Relaxed point defects in WN18 (P-3)

Each is one defect in a periodic cell, named by the atoms that it adds and removes. Nearby atoms may have rearranged, and its site needn't be the most stable one. Unless it was free, the lattice is the bulk crystal's, which may come from another functional.

One W vacancy (N108W5, charge +2), loosely relaxed in r2SCAN+rVV10:
113
Lattice="9.2773 0 -7.2616 -4.6387 8.0344 -7.2616 4.6387 8.0344 7.2616" pbc="T T T"
N 8.206 3.457 -8.933
N 5.481 9.806 -8.646
N 6.116 12.869 -8.598
N 5.525 6.26 -8.523
N 2.84 7.878 -8.519
N 6.61 9.95 -8.498
N 4.486 4.149 -8.414
N 5.038 5.225 -8.442
N -0.255 6.911 -8.395
N 2.225 8.834 -8.391
N 7.815 10.036 -8.397
N 1.608 9.875 -8.302
N 8.163 4.128 -7.866
W 0.163 10.695 -7.283
W 9.214 10.861 -7.273
W 0 5.359 -7.147
N 8.187 6.832 -6.855
N 8.7 3.605 -6.695
N 7.192 7.568 -6.612
N 8.473 2.385 -6.48
N 4.662 11.762 -6.273
N 6.02 14.24 -6.261
N 6.309 8.143 -6.176
N 8.363 1.32 -6.086
N 5.786 3.592 -6.123
N 1.425 6.188 -6.063
N 9.533 9.247 -6.123
N 4.111 10.694 -6.117
N 7.221 14.27 -6.102
N 3.088 3.166 -6.035
N -1.417 6.183 -6.05
N 2.634 6.245 -6.003
N -2.07 7.203 -6.007
N 0.354 9.123 -6.049
N 7.764 11.307 -5.987
N 1.302 11.715 -6.005
N 3.772 6.33 -5.895
N -2.71 8.149 -5.915
N 3.628 9.676 -5.909
N 8.346 14.335 -5.891
N 5.827 4.303 -5.146
N 10.112 8.877 -5.129
N -1.998 10.929 -5.129
N 7.304 10.878 -4.952
N 1.139 12.317 -4.966
N 5.457 0.892 -4.948
N 2.688 3.013 -4.907
N 0.676 8.865 -4.916
N 10.525 12.242 -4.914
N 5.932 4.983 -4.224
N 10.64 8.466 -4.193
N -2.644 10.683 -4.209
N 6.027 0.689 -3.971
N 6.821 10.514 -3.975
N 1.037 12.908 -3.986
N 2.24 2.913 -3.85
N 0.974 8.535 -3.852
N 10.642 12.695 -3.861
N 8.172 3.188 -3.403
N 11.668 5.481 -3.413
N 7.969 7.396 -3.42
N 3.599 11.351 -3.239
N 6.915 13.518 -3.24
N 3.396 15.286 -3.249
N 2.606 5.634 -2.908
N -1.526 7.496 -2.904
N -1.139 3.078 -2.747
N 8.155 3.759 -2.403
N 11.196 5.188 -2.406
N 8.454 7.123 -2.413
N 3.541 11.871 -2.215
N 6.499 13.198 -2.217
N 3.877 15.089 -2.224
N 2.228 5.42 -1.852
N -1.167 7.258 -1.846
N 5.738 6.436 -1.378
N 11.979 7.874 -1.356
N 1.093 1.634 -1.267
N 8.068 4.336 -1.344
N 8.978 6.907 -1.345
N 2.691 8.173 -1.256
N 1.033 14.579 -1.253
N 2.231 1.742 -1.184
N 3.438 1.816 -1.152
N 5.311 5.381 -1.235
N 11.275 8.77 -1.215
N 2.028 9.105 -1.178
N 5.391 9.681 -1.221
N 1.358 10.112 -1.152
N 4.797 4.287 -1.141
N 6.529 9.728 -1.106
N 10.577 9.756 -1.121
N 3.424 12.386 -1.125
N 6.115 12.827 -1.13
N 0.509 13.571 -1.121
N 7.739 9.736 -1.031
N -0.087 12.518 -1.03
N 1.668 4.941 -0.831
N -0.484 6.966 -0.827
W 9.265 5.364 -0.095
W 9.165 10.573 -0.01
N 1.811 5.591 0.39
N 2.947 6.064 0.66
N 7.834 6.147 0.989
N 3.888 6.533 1.103
N 3.278 3.21 1.155
N 7.196 7.162 1.161
N 1.2 11.802 1.226
N 4.644 11.769 1.224
N 9.486 9.081 1.279
N 4.095 10.692 1.303
N 6.567 8.094 1.385
N 3.607 9.662 1.429

One W vacancy (N108W5, charge -2), loosely relaxed in r2SCAN+rVV10:
113
Lattice="9.2773 0 -7.2616 -4.6387 8.0344 -7.2616 4.6387 8.0344 7.2616" pbc="T T T"
N 7.639 4.316 -9.06
N 4.942 5.409 -8.451
N 5.289 6.497 -8.545
N 6.232 12.873 -8.46
N 4.524 4.274 -8.418
N -0.278 6.96 -8.413
N 2.668 7.995 -8.368
N 1.973 8.906 -8.362
N 5.618 9.765 -8.404
N 1.255 9.879 -8.416
N 6.756 9.907 -8.337
N 7.959 10.002 -8.325
N 8.624 7.157 -8.142
W 4.693 13.399 -7.29
W -0.022 5.362 -7.197
N 7.831 6.581 -7.078
N 7.164 7.459 -6.493
N 8.333 1.566 -6.271
N 5.978 3.659 -6.215
N 1.199 11.763 -6.164
N 6.071 14.268 -6.167
N 3.229 3.261 -6.053
N -1.495 6.124 -6.137
N 1.35 6.197 -6.06
N 0.23 9.126 -6.077
N 4.122 10.733 -6.071
N 4.734 11.777 -6.139
N 7.277 14.363 -6.109
N -2.127 7.155 -6.047
N 9.567 9.156 -6.05
N 3.576 9.732 -5.952
N 7.888 11.33 -5.986
N 8.412 14.485 -5.999
N -2.75 8.107 -5.903
N 6.484 8.121 -5.854
N 8.853 2.533 -5.822
N 2.532 6.252 -5.821
N 3.642 6.338 -5.538
N 9.363 3.501 -5.372
N 6.184 4.37 -5.269
N 10.227 8.656 -5.172
N 1.157 12.268 -5.065
N 5.558 0.911 -5.01
N 0.682 8.988 -4.966
N 2.876 2.943 -4.942
N 7.442 10.976 -4.921
N 10.418 12.347 -4.901
N -1.854 10.8 -4.843
N 6.438 5.05 -4.373
N 10.811 8.125 -4.335
N 6.108 0.625 -4.042
N 1.174 12.78 -4.035
N 10.257 12.993 -3.965
N 2.489 2.683 -3.889
N 1.117 8.777 -3.92
N 6.962 10.68 -3.917
N -2.271 10.405 -3.849
N 8.044 7.536 -3.278
N 3.402 15.462 -3.255
N 3.641 11.224 -3.241
N 7.003 13.663 -3.217
N -1.399 7.161 -3.133
N 8.086 2.796 -3.038
N 1.241 5.391 -2.824
N -1.393 3.606 -2.712
N 11.325 5.12 -2.283
N 8.535 7.203 -2.293
N 3.562 11.82 -2.26
N 8.162 3.547 -2.17
N 6.547 13.302 -2.224
N 3.87 15.201 -2.236
N -1.169 7.092 -2.016
N 1.395 5.265 -1.697
N 2.744 8.001 -1.48
N 12.064 7.968 -1.454
N 0.696 1.801 -1.351
N 5.722 6.304 -1.376
N 8.169 4.339 -1.255
N 5.137 5.323 -1.26
N 11.391 8.879 -1.286
N 5.541 9.654 -1.339
N 1.041 14.561 -1.343
N 4.479 4.307 -1.183
N 9.075 6.934 -1.246
N 2.134 8.945 -1.249
N 6.672 9.761 -1.18
N 10.675 9.847 -1.174
N 3.412 12.427 -1.226
N 6.124 12.879 -1.173
N 0.61 13.514 -1.155
N 1.821 1.862 -1.141
N 7.874 9.817 -1.077
N 1.531 9.978 -1.067
N 3.029 1.892 -0.993
N 0.112 12.422 -1.014
N 1.544 4.881 -0.521
W 9.323 10.689 -0.058
W 4.503 2.684 -0.021
W 0.124 10.772 0.061
N 1.656 5.977 0.423
N 2.829 6.102 0.824
N 7.877 6.148 1.06
N 7.235 7.169 1.14
N 3.744 9.565 1.11
N 4.172 10.625 1.082
N 4.658 11.736 1.089
N 9.597 9.173 1.228
N 3.838 6.357 1.299
N 6.599 8.116 1.271
N 1.315 11.703 1.348
N 3.182 3.213 1.369
N 3.475 10.925 3.634
N 2.539 5.35 3.965

One W vacancy (N108W5, charge -6), loosely relaxed in r2SCAN+rVV10:
113
Lattice="9.2773 0 -7.2616 -4.6387 8.0344 -7.2616 4.6387 8.0344 7.2616" pbc="T T T"
N 7.742 4.232 -8.887
N 5.783 6.565 -8.604
N -0.223 6.934 -8.602
N 2.771 8.043 -8.579
N 5.625 9.655 -8.624
N 6.13 12.831 -8.599
N 2.028 8.913 -8.467
N 5.313 5.548 -8.366
N 6.748 9.723 -8.407
N 1.273 9.852 -8.418
N 7.944 9.779 -8.265
N 4.759 4.482 -8.188
W 4.653 2.802 -7.226
N -1.439 6.125 -6.285
N 1.414 6.218 -6.286
N 4.686 11.742 -6.273
N 6.038 14.258 -6.263
N 2.615 6.327 -6.177
N -2.124 7.117 -6.175
N 4.131 10.669 -6.2
N 7.244 14.325 -6.188
N 8.123 1.31 -6.073
N 6.341 8.402 -6.062
N 3.644 9.638 -6.074
N 7.833 11.418 -6.098
N 1.326 11.605 -6.11
N 8.38 14.431 -6.06
N 3.145 3.363 -5.988
N 3.742 6.471 -6.022
N -2.8 8.029 -6.015
N 0.182 9.074 -6.025
N 5.891 3.554 -5.864
N 9.414 9.214 -5.869
N 8.883 2.169 -5.769
N 6.715 7.318 -5.758
N 9.636 3.019 -5.459
N 7.084 6.243 -5.449
N 5.291 0.854 -5.039
N 0.762 9.006 -4.962
N 7.359 11.07 -5.044
N 1.263 12.175 -5.048
N 2.759 2.891 -4.939
N 10.364 12.217 -4.944
N 9.854 9.142 -4.75
N -1.648 11 -4.75
N 5.728 3.968 -4.745
N 5.807 0.568 -4.049
N 2.355 2.445 -3.959
N 1.327 8.908 -3.964
N 6.861 10.778 -4.046
N 1.262 12.739 -4.043
N 10.164 12.742 -3.94
N 5.622 4.389 -3.681
N 10.271 9.014 -3.688
N -1.959 10.707 -3.684
N 2.324 5.852 -3.57
N -1.513 7.143 -3.583
N 3.691 11.117 -3.31
N 7.121 13.691 -3.293
N 3.18 15.359 -3.31
N 8.091 2.791 -3.095
N 7.637 7.697 -3.086
N -1.171 3.681 -2.602
N 2.01 5.184 -2.639
N -0.85 7.186 -2.598
N 3.579 11.743 -2.349
N 6.623 13.281 -2.338
N 3.774 15.139 -2.347
N 8.102 3.555 -2.234
N 11.435 5.249 -2.24
N 8.29 7.294 -2.228
N 1.717 4.516 -1.714
N -0.203 7.247 -1.615
N 0.714 1.659 -1.345
N 8.037 4.359 -1.333
N 5.551 6.361 -1.344
N 9.015 6.937 -1.329
N 2.786 7.798 -1.336
N 11.985 8.072 -1.343
N 5.563 9.654 -1.321
N 3.4 12.388 -1.345
N 6.144 12.803 -1.339
N 0.973 14.435 -1.326
N 6.685 9.872 -1.194
N 0.567 13.366 -1.204
N 1.829 1.792 -1.118
N 5.038 5.357 -1.142
N 2.133 8.712 -1.111
N 11.369 9.016 -1.136
N 7.873 10.065 -1.133
N 0.109 12.253 -1.146
N 3.028 1.881 -0.95
N 4.481 4.295 -1.012
N 10.727 10.028 -1.002
N 1.475 9.719 -0.947
W 9.282 5.357 -0.12
W 4.652 13.383 -0.066
W 4.526 2.64 0.013
W 0.075 10.642 0.018
N 7.828 6.136 0.999
N 4.698 11.734 0.974
N 7.168 7.149 1.075
N 4.169 10.65 1.082
N 4.109 6.366 1.225
N 6.511 8.08 1.201
N 9.373 9.127 1.179
N 3.709 9.611 1.236
N 1.316 11.694 1.248
N 3.264 3.305 1.388
N 2.98 6.597 1.509
N 1.862 6.825 1.801
N 3.823 11.145 3.68
N 2.829 5.615 4.161

One W vacancy (N108W5, charge +3, atomic moments summing to 3.5 μB), loosely relaxed in r2SCAN+rVV10:
113
Lattice="9.2773 0 -7.2616 -4.6387 8.0344 -7.2616 4.6387 8.0344 7.2616" pbc="T T T"
N 2.864 7.874 -8.574
N 5.425 9.646 -8.627
N 6.116 12.848 -8.563
N 5.534 6.287 -8.451
N -0.181 6.886 -8.524
N 4.491 4.171 -8.404
N 5.047 5.254 -8.41
N 2.229 8.814 -8.441
N 6.535 9.853 -8.42
N 1.581 9.838 -8.342
N 7.719 10.037 -8.266
N 8.15 4.288 -8.159
W 0.183 10.61 -7.236
W 9.139 10.902 -7.249
W 4.758 13.438 -7.225
N 8.337 3.851 -6.902
N 9.026 6.763 -6.788
N 8.373 2.605 -6.646
N 1.424 6.126 -6.163
N -1.411 6.152 -6.222
N 7.904 6.718 -6.231
N 4.161 10.706 -6.163
N 4.755 11.764 -6.227
N 6.165 14.269 -6.195
N 8.434 1.586 -6.141
N 3.021 3.17 -6.076
N 5.724 3.657 -6.102
N 2.632 6.177 -6.087
N -2.038 7.182 -6.116
N 7.059 7.639 -6.085
N 7.364 14.384 -6.052
N 3.768 6.259 -5.951
N -2.658 8.133 -5.958
N 0.427 9.079 -5.993
N 9.463 9.401 -5.989
N 3.646 9.693 -6.048
N 1.351 11.662 -6.004
N 7.745 11.482 -5.936
N 8.482 14.536 -5.86
N 6.145 8.26 -5.755
N 5.519 0.941 -5.023
N 5.727 4.219 -5.037
N 1.056 8.891 -4.973
N 10.059 9.023 -5.008
N -1.857 10.792 -4.969
N 1.147 12.372 -5.042
N 2.651 3.031 -4.937
N 7.33 11.033 -4.889
N 10.568 12.257 -4.946
N 6.174 0.746 -4.098
N 10.59 8.59 -4.085
N 1.001 13.054 -4.129
N 5.804 4.786 -4.034
N 1.644 8.666 -4.014
N -2.4 10.465 -4.01
N 2.235 2.951 -3.866
N 6.894 10.642 -3.901
N 10.732 12.607 -3.858
N 11.472 5.42 -3.465
N 3.552 11.297 -3.365
N 8.119 3.432 -3.348
N -0.828 7.16 -3.347
N 7.894 7.388 -3.26
N 7.019 13.594 -3.27
N 3.392 15.551 -3.268
N 2.83 5.86 -3.017
N -1.111 3.078 -2.95
N 11.101 5.147 -2.414
N 3.516 11.843 -2.353
N 8.121 3.875 -2.278
N 8.426 7.088 -2.288
N -1.246 7.336 -2.332
N 6.565 13.211 -2.287
N 3.903 15.21 -2.296
N 2.365 5.421 -2.078
N -1.101 3.491 -1.888
N 1.047 1.678 -1.26
N 11.961 7.905 -1.312
N 5.383 9.568 -1.328
N 3.416 12.398 -1.283
N 1.037 14.553 -1.322
N 8.043 4.297 -1.152
N 1.636 4.791 -1.247
N 5.755 6.361 -1.225
N 8.999 6.863 -1.246
N 11.276 8.816 -1.182
N 6.512 9.662 -1.178
N 6.132 12.775 -1.244
N 0.486 13.561 -1.179
N 2.184 1.749 -1.134
N 3.389 1.779 -1.056
N 4.715 4.249 -1.055
N 5.28 5.323 -1.108
N 2.487 8.071 -1.127
N 1.874 9.039 -1.103
N 7.72 9.726 -1.068
N 10.601 9.824 -1.114
N 1.267 10.084 -1.123
N -0.138 12.523 -1.076
W 9.11 10.595 -0.043
W 4.649 13.362 -0.02
N 1.801 4.939 0.078
N 2.656 5.773 0.526
N 7.976 6.166 1.147
N 4.611 11.729 1.066
N 3.335 6.425 1.163
N 7.214 7.108 1.215
N 4.026 10.672 1.164
N 1.191 11.944 1.157
N 3.324 3.152 1.286
N 6.471 7.971 1.342
N 9.455 9.123 1.263
N 3.509 9.66 1.316

One W vacancy (N108W5, charge +1, atomic moments summing to 0.7 μB), loosely relaxed in r2SCAN+rVV10:
113
Lattice="9.2773 0 -7.2616 -4.6387 8.0344 -7.2616 4.6387 8.0344 7.2616" pbc="T T T"
N 5.492 9.784 -8.62
N 6.126 12.866 -8.605
N 5.508 6.281 -8.489
N 2.826 7.888 -8.519
N 6.62 9.937 -8.477
N 4.487 4.162 -8.394
N 5.031 5.242 -8.416
N -0.253 6.914 -8.397
N 2.214 8.848 -8.397
N 7.824 10.032 -8.383
N 1.599 9.889 -8.314
N 8.085 4.131 -7.974
W 0.169 10.688 -7.261
W 9.222 10.862 -7.251
W 0.006 5.361 -7.155
N 8.186 6.787 -6.874
N 8.682 3.64 -6.796
N 7.224 7.542 -6.589
N 8.444 2.439 -6.514
N 4.676 11.764 -6.268
N 6.023 14.24 -6.263
N 8.317 1.389 -6.088
N 5.773 3.59 -6.085
N -1.411 6.176 -6.056
N 1.417 6.186 -6.063
N 6.359 8.127 -6.131
N 9.533 9.268 -6.091
N 4.124 10.697 -6.12
N 7.224 14.286 -6.112
N 3.069 3.156 -6.039
N 2.625 6.25 -6.004
N -2.074 7.189 -6.008
N 0.377 9.114 -6.039
N 7.76 11.33 -5.988
N 1.319 11.72 -5.996
N 3.763 6.343 -5.898
N -2.727 8.127 -5.911
N 3.64 9.676 -5.921
N 8.35 14.365 -5.911
N 5.802 4.307 -5.114
N 10.122 8.91 -5.099
N -1.975 10.906 -5.108
N 7.301 10.893 -4.957
N 1.156 12.324 -4.959
N 5.444 0.872 -4.948
N 2.679 2.979 -4.912
N 0.711 8.867 -4.908
N 10.516 12.278 -4.914
N 5.894 4.994 -4.196
N 10.66 8.513 -4.163
N -2.612 10.641 -4.188
N 6.005 0.659 -3.968
N 6.82 10.518 -3.982
N 1.055 12.917 -3.98
N 2.24 2.855 -3.854
N 10.624 12.733 -3.862
N 1.024 8.549 -3.846
N 8.188 3.183 -3.399
N 11.68 5.506 -3.411
N 7.955 7.389 -3.409
N 3.598 11.346 -3.237
N 6.933 13.515 -3.24
N 3.384 15.296 -3.244
N 2.564 5.652 -2.922
N -1.564 7.458 -2.897
N -1.054 3.047 -2.83
N 8.164 3.758 -2.403
N 11.208 5.198 -2.408
N 8.454 7.124 -2.407
N 3.539 11.871 -2.216
N 6.509 13.198 -2.219
N 3.872 15.096 -2.223
N 2.186 5.4 -1.874
N -1.167 7.231 -1.851
N -1.046 3.455 -1.762
N 5.727 6.44 -1.353
N 11.99 7.894 -1.352
N 8.072 4.339 -1.346
N 8.99 6.914 -1.343
N 1.045 14.568 -1.256
N 1.083 1.6 -1.243
N 2.219 1.722 -1.163
N 5.3 5.384 -1.216
N 2.705 8.175 -1.234
N 11.286 8.789 -1.212
N 2.038 9.104 -1.16
N 5.405 9.692 -1.234
N 3.426 1.81 -1.132
N 4.789 4.289 -1.127
N 6.542 9.736 -1.118
N 10.589 9.776 -1.12
N 1.367 10.11 -1.136
N 3.421 12.392 -1.129
N 6.118 12.83 -1.133
N 0.514 13.562 -1.128
N 7.753 9.744 -1.043
N -0.084 12.511 -1.042
N 1.669 4.884 -0.851
N -0.458 6.986 -0.842
W 9.275 5.358 -0.11
W 9.177 10.578 0.009
N 1.754 5.594 0.363
N 2.891 6.032 0.667
N 7.842 6.139 0.994
N 3.831 6.484 1.128
N 3.294 3.205 1.179
N 7.194 7.149 1.154
N 1.2 11.837 1.227
N 4.648 11.767 1.211
N 9.482 9.071 1.275
N 4.101 10.689 1.281
N 6.553 8.077 1.363
N 3.615 9.657 1.398

One W vacancy (N108W5, charge -1, atomic moments summing to 0.7 μB), loosely relaxed in r2SCAN+rVV10:
113
Lattice="9.2773 0 -7.2616 -4.6387 8.0344 -7.2616 4.6387 8.0344 7.2616" pbc="T T T"
N 7.964 4.158 -8.631
N 4.485 4.245 -8.457
N 4.939 5.368 -8.465
N 5.326 6.443 -8.529
N 5.547 9.699 -8.48
N 6.127 12.778 -8.501
N -0.292 6.913 -8.42
N 2.707 7.877 -8.368
N 6.681 9.843 -8.384
N 2.062 8.824 -8.331
N 1.407 9.841 -8.345
N 7.884 9.944 -8.336
N 8.622 7.115 -8.066
W 4.631 13.339 -7.306
W -0.043 5.334 -7.189
N 7.847 6.571 -6.966
N 8.504 2.587 -6.777
N 7.143 7.462 -6.449
N 5.819 3.703 -6.18
N 4.673 11.714 -6.175
N 6.016 14.203 -6.198
N 3.092 3.217 -6.112
N 9.008 3.402 -6.069
N -1.488 6.124 -6.132
N 1.341 6.164 -6.078
N 0.195 9.08 -6.072
N 4.106 10.649 -6.068
N 1.254 11.659 -6.056
N 7.22 14.297 -6.115
N -2.15 7.136 -6.048
N 9.553 9.161 -6.031
N 7.828 11.292 -5.998
N 8.351 14.427 -5.982
N 2.526 6.221 -5.853
N -2.805 8.068 -5.919
N 6.44 8.148 -5.864
N 3.6 9.632 -5.912
N 3.64 6.312 -5.587
N 9.507 4.196 -5.355
N 6.009 4.378 -5.204
N 10.21 8.724 -5.117
N 5.565 0.916 -5.023
N 2.795 2.99 -4.963
N 0.622 8.887 -4.959
N 1.176 12.19 -4.972
N 10.375 12.322 -4.956
N -1.838 10.832 -4.933
N 7.405 10.938 -4.922
N 6.245 5.03 -4.283
N 10.8 8.259 -4.247
N 6.166 0.637 -4.082
N 1.163 12.719 -3.951
N 10.262 12.912 -3.978
N 2.456 2.805 -3.879
N 1.024 8.626 -3.912
N -2.252 10.443 -3.934
N 6.95 10.639 -3.909
N 11.794 5.411 -3.255
N 8.049 7.443 -3.333
N 3.408 15.408 -3.273
N 8.122 2.879 -3.155
N 3.649 11.214 -3.229
N 6.927 13.603 -3.239
N -1.462 6.966 -3.032
N 1.23 5.46 -2.909
N -1.277 3.541 -2.385
N 11.269 5.112 -2.278
N 8.52 7.124 -2.334
N 8.129 3.568 -2.237
N 3.55 11.791 -2.239
N 6.487 13.246 -2.238
N 3.865 15.15 -2.249
N -1.197 6.973 -1.919
N 1.515 5.38 -1.802
N 2.855 8.132 -1.575
N 0.919 1.536 -1.55
N 2.018 1.72 -1.288
N 8.07 4.284 -1.26
N 5.714 6.39 -1.327
N 9.033 6.864 -1.27
N 12.102 8 -1.289
N 2.158 9.002 -1.308
N 5.498 9.674 -1.292
N 1.056 14.476 -1.288
N 5.23 5.356 -1.211
N 11.385 8.889 -1.192
N 6.636 9.742 -1.171
N 3.386 12.375 -1.193
N 6.08 12.83 -1.178
N 3.205 1.872 -1.082
N 4.674 4.282 -1.14
N 7.843 9.767 -1.103
N 10.64 9.84 -1.145
N 1.456 9.965 -1.094
N 0.561 13.452 -1.144
N 0.001 12.384 -1.048
N 1.83 5.026 -0.653
W 9.246 10.67 -0.058
W 4.614 2.651 -0.021
W 0.041 10.726 0.033
N 1.865 6.148 0.256
N 2.972 6.193 0.822
N 7.836 6.106 1.045
N 4.129 10.621 1.145
N 4.632 11.724 1.125
N 7.222 7.145 1.151
N 3.685 9.568 1.203
N 3.205 3.228 1.274
N 6.611 8.102 1.305
N 9.543 9.172 1.252
N 1.265 11.722 1.267
N 3.919 6.379 1.436
N 3.386 10.971 3.863

One W vacancy (N108W5, charge -5, atomic moments summing to 0.8 μB), loosely relaxed in r2SCAN+rVV10:
113
Lattice="9.2773 0 -7.2616 -4.6387 8.0344 -7.2616 4.6387 8.0344 7.2616" pbc="T T T"
N 8.223 4.229 -8.589
N 5.782 6.652 -8.598
N -0.224 6.918 -8.569
N 5.59 9.719 -8.638
N 6.134 12.844 -8.626
N 2.706 8.055 -8.516
N 1.976 8.941 -8.468
N 1.228 9.889 -8.479
N 5.352 5.617 -8.352
N 6.713 9.758 -8.415
N 7.909 9.784 -8.263
N 4.841 4.53 -8.182
W 4.746 2.821 -7.274
N 8.266 1.385 -6.254
N -1.425 6.103 -6.253
N 4.682 11.756 -6.298
N 6.039 14.248 -6.296
N 1.379 6.219 -6.209
N 6.351 8.214 -6.224
N 4.127 10.683 -6.217
N 1.296 11.662 -6.189
N 7.244 14.326 -6.214
N 3.189 3.302 -6.057
N -2.106 7.097 -6.147
N 0.211 9.115 -6.078
N 3.641 9.652 -6.085
N 7.812 11.427 -6.118
N 8.378 14.443 -6.082
N 2.571 6.295 -6.027
N -2.765 8.022 -5.978
N 5.922 3.556 -5.864
N 9.385 9.216 -5.87
N 8.994 2.21 -5.811
N 3.69 6.409 -5.788
N 6.732 7.18 -5.785
N 9.719 3.023 -5.363
N 7.104 6.152 -5.346
N 5.392 0.837 -5.149
N 7.308 11.048 -5.088
N 1.233 12.252 -5.136
N 2.797 2.83 -5.013
N 0.802 9.016 -5.027
N 10.367 12.259 -4.973
N 5.697 3.934 -4.742
N 9.82 9.191 -4.746
N -1.604 10.981 -4.749
N 5.913 0.549 -4.162
N 6.785 10.732 -4.111
N 1.235 12.832 -4.141
N 2.376 2.41 -4.029
N 1.376 8.877 -4.04
N 10.224 12.822 -3.98
N 5.524 4.319 -3.675
N 10.234 9.118 -3.678
N -1.855 10.672 -3.673
N -1.351 7.242 -3.589
N -0.942 3.329 -3.515
N 1.837 5.414 -3.331
N 3.624 11.098 -3.311
N 7.132 13.657 -3.295
N 3.251 15.394 -3.31
N 8.04 2.8 -3.141
N 7.656 7.729 -3.118
N -0.801 7.242 -2.537
N -1 3.787 -2.427
N 8.084 3.556 -2.275
N 11.447 5.232 -2.273
N 8.295 7.307 -2.259
N 3.562 11.727 -2.346
N 6.644 13.279 -2.322
N 3.811 15.149 -2.332
N 1.61 5.009 -2.243
N -0.271 7.26 -1.483
N 0.702 1.498 -1.394
N 8.051 4.348 -1.362
N 5.595 6.34 -1.363
N 9.006 6.935 -1.355
N 2.823 7.829 -1.372
N 11.943 8.035 -1.383
N 5.658 9.707 -1.304
N 3.422 12.378 -1.34
N 6.189 12.84 -1.294
N 1.012 14.402 -1.325
N 5.023 5.368 -1.173
N 11.408 9.026 -1.184
N 6.785 9.917 -1.228
N 7.977 10.11 -1.219
N 0.106 12.235 -1.167
N 0.584 13.342 -1.215
N 1.802 1.703 -1.146
N 4.404 4.337 -1.05
N 1.395 4.607 -1.148
N 2.149 8.722 -1.123
N 10.843 10.086 -1.051
N 2.989 1.866 -0.963
N 1.469 9.71 -0.942
W 9.28 5.361 -0.162
W 4.661 13.363 -0.054
W 4.482 2.672 -0.033
W 0.056 10.633 0.009
N 7.842 6.135 0.975
N 3.911 6.424 1.044
N 4.708 11.696 0.961
N 7.188 7.15 1.054
N 9.47 9.11 1.069
N 4.165 10.624 1.094
N 6.537 8.086 1.182
N 1.286 11.691 1.237
N 3.687 9.596 1.271
N 3.247 3.297 1.379
N 2.825 6.638 1.471
N 1.75 6.857 1.901
N 2.852 5.57 4.126

One N vacancy (N107W6, charge +1), loosely relaxed in r2SCAN+rVV10:
113
Lattice="9.2773 0 -7.2616 -4.6387 8.0344 -7.2616 4.6387 8.0344 7.2616" pbc="T T T"
N 5.619 6.443 -8.569
N 5.526 9.759 -8.574
N -0.236 6.895 -8.485
N 2.76 7.934 -8.526
N 4.596 4.329 -8.375
N 8.054 4.341 -8.433
N 5.139 5.411 -8.448
N 2.084 8.853 -8.426
N 1.395 9.849 -8.381
N 6.663 9.829 -8.445
N 7.87 9.871 -8.366
N 6.164 12.876 -8.435
W -0.034 10.661 -7.301
W 0.002 5.336 -7.232
W 9.278 5.373 -7.23
W 4.797 13.482 -7.144
N 4.687 11.776 -6.27
N -1.429 6.152 -6.165
N 1.41 6.185 -6.156
N 7.843 6.185 -6.152
N 4.145 10.695 -6.156
N 3.135 3.238 -6.051
N 5.839 3.692 -6.058
N 9.314 3.761 -6.089
N 2.617 6.261 -6.081
N -2.087 7.166 -6.099
N 7.164 7.188 -6.107
N 7.796 11.315 -6.052
N 1.263 11.723 -6.144
N 8.772 2.681 -6.003
N 3.751 6.368 -5.957
N -2.738 8.102 -5.983
N 6.496 8.114 -6.012
N 0.262 9.151 -6.028
N 9.522 9.184 -6.028
N 3.68 9.665 -5.989
N 6.096 14.322 -6.031
N 7.315 14.392 -5.985
N 8.294 1.646 -5.872
N 8.442 14.511 -5.863
N 1.12 12.28 -5.076
N 5.434 0.974 -4.985
N 2.685 2.823 -5.007
N 5.775 4.276 -5.003
N 0.839 8.963 -4.981
N 10.074 8.964 -4.974
N -1.939 10.91 -4.986
N 7.352 10.89 -5.009
N 10.399 12.311 -5.006
N 1.028 12.831 -4.072
N 5.967 0.772 -3.987
N 2.211 2.469 -4.022
N 5.776 4.86 -4.011
N 1.378 8.721 -3.995
N 10.585 8.689 -3.981
N 6.882 10.527 -4.024
N -2.452 10.61 -4.001
N 10.354 12.879 -4.008
N 2.39 5.484 -3.26
N 11.646 5.513 -3.273
N -1.329 7.374 -3.274
N 3.604 11.289 -3.308
N 7.047 13.513 -3.254
N 3.33 15.354 -3.281
N -1.083 3.194 -3.228
N 7.956 7.346 -3.231
N 7.797 3.701 -2.339
N 1.919 5.167 -2.261
N 11.217 5.212 -2.256
N -0.813 7.116 -2.279
N 3.541 11.831 -2.294
N 6.571 13.182 -2.26
N 3.848 15.116 -2.282
N -1.122 3.765 -2.232
N 8.48 7.081 -2.246
N 8.114 4.294 -1.453
N 0.837 1.642 -1.273
N 5.702 6.324 -1.254
N 2.774 7.984 -1.287
N 5.518 9.661 -1.29
N 1.007 14.468 -1.286
N 1.973 1.732 -1.158
N 4.572 4.258 -1.161
N 1.474 4.792 -1.199
N 5.161 5.315 -1.183
N -0.259 6.913 -1.223
N 9.05 6.876 -1.194
N 12.003 7.966 -1.207
N 2.108 8.908 -1.17
N 6.653 9.772 -1.179
N 3.417 12.374 -1.221
N 6.122 12.792 -1.209
N 0.516 13.438 -1.18
N 3.182 1.788 -1.081
N 11.359 8.911 -1.126
N 1.432 9.912 -1.099
N 7.862 9.854 -1.115
N 10.702 9.927 -1.095
N -0.038 12.361 -1.123
W 0.01 10.724 -0.026
W 9.247 10.732 -0.032
N 1.411 6.239 1.102
N 7.925 6.15 1.124
N 4.651 11.737 1.112
N 3.187 3.242 1.232
N 2.621 6.295 1.158
N 7.19 7.119 1.171
N 9.508 9.156 1.215
N 4.106 10.657 1.182
N 1.229 11.74 1.194
N 3.758 6.381 1.262
N 6.484 8.011 1.283
N 3.624 9.625 1.302
